Relaxed point defects in Ra5Nb2O10 (C2)

Each is one defect in a periodic cell, named by the atoms that it adds and removes. Nearby atoms may have rearranged, and its site needn't be the most stable one. Unless it was free, the lattice is the bulk crystal's, which may come from another functional.

One interstitial O atom (Nb2O11Ra5, net moment 2 μB), relaxed in r2SCAN with the lattice free:
18
Lattice="-6.8707 0.0022 -9.2947 1.6786 -3.1226 9.3498 3.354 0.0002 18.7009" pbc="T T T"
Ra -3.444 -0.035 -2.194
O -2.633 -1.448 0.121
Nb -3.474 -0.038 1.389
O -4.254 -1.341 2.485
Ra 0.058 -0.058 4.265
O -1.766 -1.969 4.707
Ra -3.571 -0.054 5.152
O 0.737 -1.342 6.929
Nb -0.04 -0.039 8.028
O -0.881 -1.45 9.297
Ra -0.07 -0.036 11.612
O -0.149 -2.999 11.651
O -2.587 -1.661 11.66
O -0.072 -1.168 14.06
O -0.01 -2.999 16.469
O 2.427 -1.662 16.458
O 3.356 -3.119 18.705
Ra 3.355 -0.046 18.707
